Relaxed structures from a DFT study of self-trapped holes (a peroxide at charge +2) in amorphous In-Ga-Zn oxide (In:Ga:Zn = 2:1:2)

They can include metastable forms and reference structures, such as a clean host or a free molecule. Learned potentials proposed many of the starting structures, and made any amorphous part.

A periodic cell (Ga14In28O91Zn28, charge +2), relaxed in r2SCAN:
161
Lattice="12.7405 0 0 0 12.7405 0 0 0 12.7405" pbc="T T T"
O 5.944 7.304 0.088
Ga 8.063 11.706 0.243
Ga 3.227 1.412 0.313
O 2.202 12.603 0.379
O 3.12 3.274 0.499
O 1.245 9.479 0.711
O 11.911 12.003 0.659
In 1.609 4.803 0.786
In 11.048 5.34 0.818
O 12.65 3.49 0.899
Zn 4.197 7.755 0.897
Ga 8.258 2.51 1.141
O 0.244 6.434 1.135
O 9.792 7.173 1.067
O 7.745 0.535 1.216
In 4.855 4.413 1.317
In 7.731 6.465 1.279
O 9.361 10.887 1.335
O 10.042 1.896 1.369
O 3.362 6.029 1.381
O 8.921 4.475 1.517
O 6.432 2.761 1.847
In 5.788 0.697 1.911
O 7.602 8.486 2.037
In 0.129 10.711 2.062
In 10.115 0.008 2.227
O 3.656 1.219 2.227
In 9.631 8.955 2.204
O 6.388 5.451 2.465
O 4.43 8.588 2.623
O 11.742 8.975 2.553
O 11.276 4.848 2.943
Zn 0.088 7.28 2.857
In 12.573 3.209 3.035
O 1.693 4.335 2.998
O 5.149 11.748 2.967
Zn 3.197 12.231 3.034
Ga 9.548 4.305 3.277
O 1.896 10.818 3.291
O 4.478 3.958 3.371
In 6.225 9.217 3.364
O 11.566 11.737 3.37
Ga 6.528 3.842 3.46
In 3.082 5.903 3.497
In 2.902 2.619 3.62
Zn 2.896 9.119 3.594
O 8.288 3.047 3.742
O 1.801 7.545 3.791
O 8.872 12.706 3.915
O 1.065 1.72 4.014
O 11.119 2.129 4.178
Zn 12.204 0.488 4.336
O 9.527 9.099 4.357
Zn 11.475 9.173 4.595
Zn 8.92 10.962 4.639
O 9.355 5.548 4.697
O 12.12 7.186 4.671
O 6.935 10.579 4.757
O 6.155 1.386 4.901
O 3.263 12.654 5.041
O 6.548 7.86 5.054
In 5.435 12.134 5.088
In 8.329 1.438 5.199
O 6.453 4.229 5.289
O 3.684 6.004 5.422
Ga 11.019 5.984 5.447
In 1.833 11.08 5.498
O 3.172 9.47 5.642
Zn 0.988 7.773 5.672
O 3.048 2.847 5.798
O 0.16 9.7 5.778
In 8.524 7.854 5.859
O 0.273 12.466 5.908
Zn 11.233 2.758 5.979
Zn 8.299 4.501 6.034
In 5.684 6.131 6.004
In 5.137 2.709 6.192
In 1.705 1.266 6.317
O 11.877 4.602 6.274
O 10.005 11.245 6.319
O 9.305 2.869 6.51
Zn 6.139 9.354 6.469
Zn 2.931 4.8 6.71
O 10.312 7.211 6.662
O 5.477 11.09 6.912
O 7.775 0.174 7.001
O 7.663 6.123 6.983
O 12.727 2.279 7.25
Ga 3.238 8.472 7.204
In 11.881 11.101 7.172
O 5.008 7.763 7.339
O 7.949 9.389 7.304
O 4.812 4.502 7.386
O 1.823 7.336 7.354
Ga 8.521 11.209 7.381
O 2.298 12.342 7.64
O 4.929 1.137 7.694
Ga 0.046 4.207 7.864
Ga 6.69 1.013 8.249
O 7.019 2.889 8.179
O 1.812 4.567 8.186
In 4.07 11.426 8.278
In 11.165 7.693 8.436
Zn 8.983 2.944 8.475
O 11.921 9.534 8.564
O 3.268 9.559 8.714
O 12.286 6.013 8.846
Zn 8.279 6.128 8.823
Ga 5.75 4.071 8.877
O 12.275 12.269 8.868
Ga 5.276 7.316 9.114
In 11.789 1.465 9.2
O 8.782 11.13 9.178
O 9.713 1.365 9.296
Zn 3.904 1.408 9.356
In 1.633 6.338 9.382
Zn 1.438 12.307 9.37
O 12.151 3.512 9.504
O 6.342 5.748 9.489
O 9.341 7.622 9.497
Zn 8.131 9.283 9.508
O 9.207 4.551 9.581
O 2.019 1.497 9.812
O 3.69 6.822 9.886
O 6.238 8.646 9.9
O 6.984 0.51 10.002
O 4.79 3.014 10.041
O 4.087 12.295 10.139
Ga 8.799 12.724 10.092
Zn 12.728 9.846 10.226
Zn 11.225 5.067 10.296
Zn 3.124 8.645 10.429
O 1.212 8.12 10.602
O 1.159 11.215 10.933
Zn 0.69 3.202 11.02
O 2.353 2.067 11.18
Zn 3.474 4.018 11.218
Zn 5.618 12.446 11.242
O 12.333 1.522 11.327
O 1.707 4.891 11.288
Ga 8.806 4.275 11.416
Zn 6.242 5.995 11.447
O 11.403 6.511 11.647
In 9.69 7.752 11.647
O 8.354 9.318 11.625
Zn 5.983 2.613 11.665
O 11.369 9.292 11.683
O 9.34 12.266 11.76
O 10.543 4.011 11.945
O 8.186 5.966 11.883
O 7.851 2.851 12.04
In 6.288 9.172 11.951
Zn 0.435 0.009 12.142
O 5.273 4.472 12.061
O 3.999 9.222 12.117
Zn 10.668 10.94 12.318
In 0.15 7.954 12.416
In 2.577 10.699 12.405
O 6.377 11.188 12.497
O 5.035 1.121 12.562
Zn 11.236 2.307 12.688

A periodic cell (Ga14In28O91Zn28, charge +2), relaxed in HSE06:
161
Lattice="12.7405 0 0 0 12.7405 0 0 0 12.7405" pbc="T T T"
O 5.953 7.326 0.08
Ga 3.219 1.425 0.301
Ga 8.048 11.706 0.259
O 2.219 12.596 0.364
O 3.129 3.292 0.501
O 11.919 11.957 0.629
O 1.209 9.46 0.711
In 1.619 4.813 0.784
In 11.052 5.354 0.813
O 12.691 3.467 0.893
Zn 4.212 7.758 0.9
Ga 8.255 2.505 1.144
O 0.247 6.437 1.119
O 9.798 7.17 1.06
O 7.727 0.525 1.234
In 4.848 4.418 1.323
In 7.75 6.439 1.275
O 10.026 1.867 1.371
O 3.369 6.034 1.399
O 9.34 10.875 1.354
O 8.918 4.455 1.532
In 5.764 0.725 1.891
O 6.435 2.76 1.85
O 7.627 8.425 2.068
In 0.1 10.703 2.058
O 3.626 1.252 2.213
In 9.63 8.939 2.214
In 10.076 12.739 2.243
O 6.392 5.446 2.447
O 4.449 8.614 2.618
O 11.724 8.98 2.58
Zn 0.094 7.289 2.848
O 11.287 4.834 2.892
In 12.597 3.22 3.019
O 1.703 4.345 2.996
O 5.123 11.818 2.951
Zn 3.173 12.26 3.016
Ga 9.582 4.256 3.278
O 1.884 10.816 3.254
O 11.582 11.8 3.328
O 4.484 3.955 3.364
In 6.253 9.122 3.384
Ga 6.536 3.851 3.453
In 3.078 5.9 3.501
In 2.904 2.636 3.617
Zn 2.901 9.121 3.578
O 8.283 3.043 3.761
O 1.812 7.542 3.774
O 1.074 1.746 4.013
O 8.89 12.706 3.957
O 11.141 2.187 4.172
Zn 12.21 0.525 4.333
O 9.504 9.086 4.366
Zn 11.449 9.122 4.622
O 9.405 5.493 4.7
O 12.138 7.164 4.673
O 6.897 10.555 4.717
Zn 8.886 10.949 4.66
O 6.155 1.369 4.932
In 5.411 12.128 5.046
O 3.233 12.634 5.031
O 6.566 7.832 5.079
In 8.306 1.433 5.214
O 6.447 4.229 5.284
O 3.704 5.983 5.409
In 1.8 11.077 5.435
Ga 11.029 5.986 5.468
O 3.112 9.463 5.633
Zn 1.008 7.799 5.658
O 3.058 2.832 5.79
O 0.141 9.712 5.769
In 8.521 7.865 5.898
O 0.279 12.464 5.899
Zn 11.228 2.776 5.989
Zn 8.301 4.489 6.01
In 5.689 6.12 6.019
In 5.138 2.708 6.183
In 1.706 1.261 6.313
O 11.867 4.612 6.315
O 10.012 11.222 6.332
O 9.295 2.849 6.516
Zn 6.137 9.372 6.467
O 10.328 7.246 6.649
Zn 2.946 4.781 6.707
O 5.424 11.097 6.857
O 7.786 0.17 7.024
O 7.679 6.117 6.982
Ga 3.235 8.489 7.205
In 11.889 11.105 7.171
O 12.734 2.28 7.254
O 5.002 7.769 7.33
O 7.938 9.411 7.3
O 4.827 4.492 7.382
O 1.826 7.353 7.35
Ga 8.544 11.219 7.405
O 4.951 1.172 7.688
O 2.315 12.424 7.667
Ga 0.057 4.194 7.876
O 7.033 2.896 8.212
O 1.81 4.593 8.179
In 4.056 11.448 8.245
Ga 6.698 1.024 8.255
In 11.164 7.697 8.437
Zn 8.991 2.929 8.488
O 11.917 9.535 8.554
O 3.274 9.585 8.697
Zn 8.277 6.108 8.834
O 12.291 12.283 8.85
Ga 5.752 4.069 8.88
O 12.285 6.031 8.857
Ga 5.27 7.322 9.102
In 11.797 1.464 9.215
O 8.793 11.126 9.194
Zn 3.913 1.419 9.34
O 9.732 1.355 9.312
In 1.63 6.357 9.36
Zn 1.447 12.331 9.385
O 12.161 3.508 9.511
O 6.329 5.754 9.487
O 9.347 7.611 9.491
Zn 8.135 9.279 9.521
O 9.214 4.542 9.603
O 2.047 1.514 9.87
O 3.678 6.846 9.86
O 6.23 8.646 9.893
O 6.999 0.51 9.999
O 4.79 3.029 10.049
O 4.128 12.308 10.09
Ga 8.802 12.722 10.104
Zn 12.725 9.842 10.22
Zn 11.221 5.066 10.29
Zn 3.117 8.664 10.413
O 1.207 8.117 10.597
O 1.175 11.201 10.925
Zn 0.681 3.208 11.051
O 2.343 2.071 11.198
Zn 3.472 4.02 11.233
Zn 5.622 12.448 11.233
O 12.33 1.514 11.332
O 1.706 4.898 11.302
Ga 8.819 4.267 11.435
Zn 6.246 5.997 11.453
O 11.39 6.506 11.649
In 9.689 7.742 11.644
O 8.343 9.282 11.623
Zn 5.979 2.629 11.676
O 11.362 9.274 11.672
O 9.319 12.245 11.77
O 8.188 5.952 11.895
In 6.277 9.174 11.928
O 10.553 4.013 11.969
O 7.852 2.852 12.05
O 5.276 4.482 12.078
O 3.976 9.237 12.113
Zn 0.438 12.736 12.141
Zn 10.648 10.92 12.319
In 0.141 7.941 12.394
In 2.54 10.678 12.433
O 6.383 11.173 12.475
O 5.028 1.126 12.558
Zn 11.242 2.306 12.709

A periodic cell (Ga14In28O91Zn28, charge +1, net moment 1 μB), relaxed in r2SCAN:
161
Lattice="12.7405 0 0 0 12.7405 0 0 0 12.7405" pbc="T T T"
O 5.936 7.281 0.117
Ga 8.105 11.7 0.234
Ga 3.297 1.382 0.37
O 2.244 12.576 0.39
O 3.114 3.268 0.66
In 1.591 4.803 0.715
O 1.263 9.54 0.675
O 11.935 12.036 0.683
O 12.577 3.627 0.836
In 11.045 5.354 0.83
Zn 4.198 7.747 0.951
Ga 8.315 2.524 1.111
O 0.272 6.466 1.146
O 9.763 7.175 1.086
O 7.829 0.542 1.204
O 10.117 1.925 1.309
In 7.697 6.474 1.31
O 9.404 10.914 1.343
In 4.854 4.402 1.395
O 3.349 6.014 1.408
O 8.911 4.487 1.524
In 5.884 0.66 1.931
O 6.497 2.742 1.885
O 7.583 8.523 2.046
In 0.181 10.756 2.078
O 3.789 1.138 2.243
In 9.628 8.976 2.192
In 10.172 0.062 2.256
O 6.376 5.428 2.527
O 11.759 9.002 2.498
O 4.429 8.65 2.623
In 12.525 3.182 2.911
Zn 0.084 7.307 2.869
O 5.299 11.636 2.946
O 1.653 4.284 3.011
O 11.257 4.875 2.979
Zn 3.312 12.136 3.001
O 1.032 1.53 3.307
Ga 9.515 4.373 3.287
In 6.211 9.363 3.336
O 1.933 10.813 3.311
O 4.435 3.844 3.415
O 11.58 11.726 3.42
Ga 6.511 3.789 3.509
In 2.982 5.83 3.515
In 2.829 2.476 3.632
Zn 2.906 9.1 3.651
O 8.309 3.1 3.834
O 1.793 7.537 3.816
O 8.855 0.012 3.904
O 11.179 2.092 4.148
Zn 12.394 0.511 4.276
O 9.543 9.136 4.337
Zn 11.498 9.285 4.533
Zn 8.967 11.007 4.629
O 9.297 5.65 4.674
O 12.099 7.279 4.683
O 6.996 10.593 4.833
O 6.149 1.389 4.957
O 6.499 7.896 5.032
O 3.427 12.613 4.964
In 5.493 12.109 5.13
In 8.311 1.44 5.247
O 6.389 4.205 5.323
O 3.641 5.953 5.418
Ga 10.985 6.058 5.412
In 1.927 11.187 5.535
Zn 0.98 7.866 5.691
O 3.16 9.455 5.668
O 0.18 9.812 5.725
O 2.894 2.723 5.832
In 8.488 7.865 5.806
Zn 11.174 2.805 5.897
O 0.378 12.63 5.931
Zn 8.26 4.513 5.998
In 5.645 6.13 5.966
In 5.026 2.645 6.221
O 11.799 4.662 6.245
O 9.984 11.279 6.333
O 9.272 2.897 6.509
Zn 6.117 9.33 6.494
Zn 2.872 4.759 6.693
O 10.259 7.235 6.665
In 1.652 1.319 6.92
O 7.718 0.167 7.03
O 7.618 6.13 6.958
O 5.499 11.072 6.988
In 11.9 11.147 7.11
Ga 3.237 8.5 7.247
O 12.51 2.351 7.261
O 4.99 7.721 7.34
O 7.941 9.361 7.312
O 4.733 4.447 7.387
O 1.796 7.391 7.386
Ga 8.477 11.19 7.372
O 2.27 12.002 7.584
O 4.79 1.105 7.833
Ga 12.658 4.268 7.858
O 6.963 2.84 8.129
O 1.714 4.57 8.136
Ga 6.587 0.984 8.274
In 11.133 7.724 8.422
In 4.101 11.438 8.374
Zn 8.922 2.931 8.458
O 11.951 9.545 8.512
Ga 5.742 4.054 8.843
Zn 8.268 6.132 8.787
O 3.406 9.505 8.798
O 12.207 12.297 8.807
O 12.245 6.039 8.859
O 1.8 1.528 9.069
Ga 5.263 7.296 9.116
In 11.726 1.494 9.195
O 8.744 11.112 9.171
O 9.661 1.381 9.327
Zn 1.366 12.302 9.321
In 1.62 6.32 9.376
O 12.18 3.535 9.542
O 9.147 4.54 9.541
O 6.329 5.723 9.482
O 9.33 7.615 9.508
Zn 8.115 9.265 9.511
Zn 3.683 1.47 9.62
O 3.692 6.755 9.904
O 6.253 8.582 9.94
O 6.947 0.473 10.013
O 4.842 3.03 10.065
Ga 8.769 12.704 10.08
Zn 12.732 9.828 10.196
O 3.989 12.29 10.258
Zn 11.331 5.059 10.391
Zn 3.137 8.573 10.481
Zn 1.062 2.938 10.596
O 1.214 8.102 10.617
O 1.14 11.228 10.897
Zn 3.568 4.099 11.239
O 1.769 4.822 11.214
O 12.454 1.509 11.275
Zn 5.603 12.448 11.279
O 2.715 2.119 11.394
Ga 8.788 4.295 11.368
Zn 6.242 5.989 11.446
O 8.354 9.316 11.646
Zn 6 2.607 11.682
O 11.416 6.537 11.69
In 9.682 7.745 11.655
O 11.368 9.308 11.663
O 9.362 12.25 11.732
O 10.505 4.039 11.929
O 8.176 5.977 11.891
O 7.862 2.865 12.03
In 6.295 9.156 11.985
O 5.291 4.471 12.137
O 4.021 9.205 12.135
Zn 0.48 0.013 12.172
In 2.614 10.719 12.326
Zn 10.714 10.964 12.334
In 0.149 8.004 12.45
O 6.407 11.182 12.51
O 5.12 1.111 12.614
Zn 11.328 2.363 12.586

A periodic cell (Ga14In28O91Zn28, charge +1, net moment 1 μB), relaxed in HSE06:
161
Lattice="12.7405 0 0 0 12.7405 0 0 0 12.7405" pbc="T T T"
O 5.947 7.306 0.112
Ga 8.091 11.691 0.237
Ga 3.301 1.366 0.392
O 2.266 12.548 0.394
O 3.115 3.278 0.616
In 1.591 4.802 0.711
O 1.215 9.502 0.703
O 11.953 11.991 0.656
O 12.588 3.629 0.843
In 11.049 5.356 0.828
Zn 4.217 7.742 0.963
Ga 8.314 2.517 1.104
O 0.274 6.465 1.131
O 9.766 7.175 1.082
O 7.819 0.524 1.21
O 10.101 1.895 1.299
In 7.71 6.459 1.306
O 9.384 10.895 1.35
In 4.841 4.401 1.398
O 3.353 6.011 1.419
O 8.911 4.473 1.536
In 5.877 0.675 1.926
O 6.512 2.73 1.892
O 7.603 8.47 2.085
In 0.148 10.75 2.095
O 3.777 1.168 2.243
In 9.626 8.961 2.207
In 10.13 0.053 2.256
O 6.378 5.418 2.499
O 11.738 9.008 2.539
O 4.439 8.669 2.629
In 12.54 3.207 2.913
O 11.26 4.88 2.947
Zn 0.088 7.318 2.86
O 5.291 11.685 2.93
O 1.664 4.298 3.008
Zn 3.303 12.152 2.994
O 1.038 1.564 3.308
Ga 9.534 4.36 3.289
O 1.916 10.82 3.297
O 4.444 3.831 3.402
In 6.23 9.286 3.359
O 11.575 11.787 3.383
Ga 6.516 3.797 3.498
In 2.976 5.838 3.515
In 2.825 2.495 3.631
Zn 2.898 9.116 3.639
O 1.802 7.54 3.799
O 8.866 0.018 3.931
O 8.306 3.118 3.86
O 11.198 2.151 4.154
Zn 12.393 0.547 4.27
O 9.523 9.126 4.348
Zn 11.475 9.233 4.575
Zn 8.949 11.003 4.646
O 9.328 5.63 4.682
O 12.121 7.261 4.693
O 6.97 10.576 4.799
O 6.156 1.379 4.968
O 3.426 12.589 4.952
O 6.511 7.874 5.053
In 5.485 12.106 5.092
In 8.3 1.444 5.251
O 6.377 4.208 5.313
O 3.656 5.926 5.403
Ga 10.991 6.068 5.435
In 1.92 11.201 5.525
Zn 1.004 7.899 5.68
O 3.106 9.445 5.67
O 0.168 9.831 5.726
O 2.891 2.707 5.829
In 8.486 7.868 5.831
Zn 11.161 2.821 5.917
O 0.383 12.641 5.921
Zn 8.256 4.503 5.977
In 5.646 6.12 5.977
In 5.019 2.644 6.193
O 11.783 4.674 6.279
O 10.001 11.257 6.342
O 9.257 2.883 6.519
Zn 6.125 9.342 6.496
Zn 2.882 4.737 6.691
O 10.271 7.272 6.659
In 1.63 1.323 6.933
O 5.471 11.079 6.944
O 7.745 0.163 7.037
O 7.626 6.123 6.959
In 11.913 11.153 7.115
O 12.505 2.355 7.273
O 4.986 7.718 7.332
Ga 3.237 8.505 7.251
O 7.941 9.377 7.305
O 4.746 4.43 7.379
O 1.798 7.404 7.388
Ga 8.507 11.196 7.387
O 2.279 12.022 7.573
O 4.837 1.148 7.775
Ga 12.657 4.27 7.869
O 1.704 4.598 8.128
O 6.989 2.851 8.183
Ga 6.61 0.996 8.26
In 4.1 11.436 8.341
In 11.129 7.731 8.429
Zn 8.941 2.923 8.479
O 11.942 9.547 8.513
Ga 5.74 4.048 8.845
Zn 8.266 6.115 8.796
O 3.424 9.514 8.789
O 12.248 12.31 8.791
O 12.241 6.056 8.869
O 1.823 1.556 9.068
Ga 5.256 7.293 9.106
In 11.741 1.488 9.205
O 8.76 11.106 9.179
O 9.686 1.366 9.337
Zn 1.405 12.325 9.335
In 1.612 6.34 9.356
Zn 3.725 1.494 9.527
O 12.171 3.535 9.541
O 6.316 5.722 9.482
O 9.334 7.608 9.507
Zn 8.12 9.262 9.522
O 9.164 4.541 9.566
O 3.682 6.767 9.885
O 6.244 8.578 9.93
O 6.96 0.464 9.992
O 4.819 3.052 10.073
Ga 8.772 12.7 10.084
Zn 12.735 9.831 10.194
O 4.029 12.347 10.174
Zn 11.307 5.057 10.383
Zn 3.134 8.581 10.47
Zn 1.062 2.955 10.584
O 1.212 8.098 10.618
O 1.174 11.213 10.895
Zn 3.572 4.137 11.242
O 1.769 4.83 11.215
O 12.461 1.504 11.274
Zn 5.598 12.458 11.258
Ga 8.793 4.291 11.388
O 2.668 2.119 11.465
Zn 6.247 5.995 11.454
O 8.339 9.282 11.643
Zn 5.981 2.623 11.697
O 11.398 6.53 11.694
In 9.678 7.738 11.657
O 11.365 9.291 11.654
O 9.346 12.225 11.733
O 10.506 4.038 11.95
O 8.175 5.968 11.904
O 7.853 2.868 12.034
In 6.279 9.159 11.957
O 3.996 9.213 12.136
Zn 0.492 0.001 12.171
O 5.294 4.485 12.152
Zn 10.702 10.945 12.337
In 0.135 7.984 12.428
In 2.56 10.67 12.389
O 6.41 11.171 12.468
O 5.117 1.109 12.615
Zn 11.34 2.365 12.597
